Relaxed structures: V5RuGe2

In V5RuGe2, every V atom was replaced by Nb, Mo or Ta. Each began in the structure of V5RuGe2, and the atoms and the lattice relaxed within its symmetry.

V5RuGe2 (P-4m2), relaxed in r2SCAN+D3(BJ)-ATM:
{"group": "P-4m2", "cell": {"a": 4.692, "c": 4.746}, "sites": [["Ge", "2g", 0, 0.5, 0.7582], ["Ru", "1d", 0, 0, 0.5], ["V", "1a", 0, 0, 0], ["V", "4k", 0.2513, 0.5, 0.2498]]}

Nb5RuGe2 (P-4m2), relaxed in PBEsol:
{"group": "P-4m2", "cell": {"a": 5.043, "c": 5.023}, "sites": [["Ge", "2g", 0, 0.5, 0.7546], ["Nb", "1a", 0, 0, 0], ["Nb", "4k", 0.2497, 0.5, 0.2523], ["Ru", "1d", 0, 0, 0.5]]}

Nb5RuGe2 (P-4m2), relaxed in r2SCAN+D3(BJ)-ATM:
{"group": "P-4m2", "cell": {"a": 5.065, "c": 5.041}, "sites": [["Ge", "2g", 0, 0.5, 0.7549], ["Nb", "1a", 0, 0, 0], ["Nb", "4k", 0.2499, 0.5, 0.2519], ["Ru", "1d", 0, 0, 0.5]]}

Nb5RuGe2 (P-4m2), relaxed in HSE06:
{"group": "P-4m2", "cell": {"a": 5.056, "c": 5.036}, "sites": [["Ge", "2g", 0, 0.5, 0.7544], ["Nb", "1a", 0, 0, 0], ["Nb", "4k", 0.2502, 0.5, 0.2512], ["Ru", "1d", 0, 0, 0.5]]}

Mo5RuGe2 (P-4m2), relaxed in PBEsol:
{"group": "P-4m2", "cell": {"a": 4.88, "c": 4.907}, "sites": [["Ge", "2g", 0, 0.5, 0.7421], ["Mo", "1a", 0, 0, 0], ["Mo", "4k", 0.2488, 0.5, 0.2453], ["Ru", "1d", 0, 0, 0.5]]}

Mo5RuGe2 (P-4m2), relaxed in r2SCAN+D3(BJ)-ATM:
{"group": "P-4m2", "cell": {"a": 4.896, "c": 4.916}, "sites": [["Ge", "2g", 0, 0.5, 0.7416], ["Mo", "1a", 0, 0, 0], ["Mo", "4k", 0.2487, 0.5, 0.2451], ["Ru", "1d", 0, 0, 0.5]]}

Mo5RuGe2 (P-4m2), relaxed in HSE06:
{"group": "P-4m2", "cell": {"a": 4.886, "c": 4.905}, "sites": [["Ge", "2g", 0, 0.5, 0.7404], ["Mo", "1a", 0, 0, 0], ["Mo", "4k", 0.2507, 0.5, 0.2445], ["Ru", "1d", 0, 0, 0.5]]}

Ta5RuGe2 (P-4m2), relaxed in PBEsol:
{"group": "P-4m2", "cell": {"a": 5.074, "c": 4.995}, "sites": [["Ge", "2g", 0, 0.5, 0.7546], ["Ru", "1d", 0, 0, 0.5], ["Ta", "1a", 0, 0, 0], ["Ta", "4k", 0.2509, 0.5, 0.2507]]}

Ta5RuGe2 (P-4m2), relaxed in r2SCAN+D3(BJ)-ATM:
{"group": "P-4m2", "cell": {"a": 5.087, "c": 5.008}, "sites": [["Ge", "2g", 0, 0.5, 0.7552], ["Ru", "1d", 0, 0, 0.5], ["Ta", "1a", 0, 0, 0], ["Ta", "4k", 0.251, 0.5, 0.2504]]}

Ta5RuGe2 (P-4m2), relaxed in HSE06:
{"group": "P-4m2", "cell": {"a": 5.095, "c": 5.012}, "sites": [["Ge", "2g", 0, 0.5, 0.7554], ["Ru", "1d", 0, 0, 0.5], ["Ta", "1a", 0, 0, 0], ["Ta", "4k", 0.2511, 0.5, 0.2501]]}

Ta5RuGe2 (P-4m2), held on the lattice of V5RuGe2, relaxed in r2SCAN:
{"group": "P-4m2", "cell": {"a": 4.706, "c": 4.758}, "sites": [["Ge", "2g", 0, 0.5, 0.7519], ["Ru", "1d", 0, 0, 0.5], ["Ta", "1a", 0, 0, 0], ["Ta", "4k", 0.2496, 0.5, 0.2513]]}

Ta5RuGe2 (P-4m2), held on the lattice of V5RuGe2, relaxed in PBEsol:
{"group": "P-4m2", "cell": {"a": 4.676, "c": 4.738}, "sites": [["Ge", "2g", 0, 0.5, 0.7513], ["Ru", "1d", 0, 0, 0.5], ["Ta", "1a", 0, 0, 0], ["Ta", "4k", 0.2495, 0.5, 0.2515]]}

Ta5RuGe2 (P-4m2), held on the lattice of V5RuGe2, relaxed in r2SCAN+D3(BJ)-ATM:
{"group": "P-4m2", "cell": {"a": 4.692, "c": 4.746}, "sites": [["Ge", "2g", 0, 0.5, 0.7518], ["Ru", "1d", 0, 0, 0.5], ["Ta", "1a", 0, 0, 0], ["Ta", "4k", 0.2495, 0.5, 0.2514]]}

Ta5RuGe2 (P-4m2), held on the lattice of V5RuGe2, relaxed in HSE06:
{"group": "P-4m2", "cell": {"a": 4.684, "c": 4.734}, "sites": [["Ge", "2g", 0, 0.5, 0.7516], ["Ru", "1d", 0, 0, 0.5], ["Ta", "1a", 0, 0, 0], ["Ta", "4k", 0.2498, 0.5, 0.251]]}
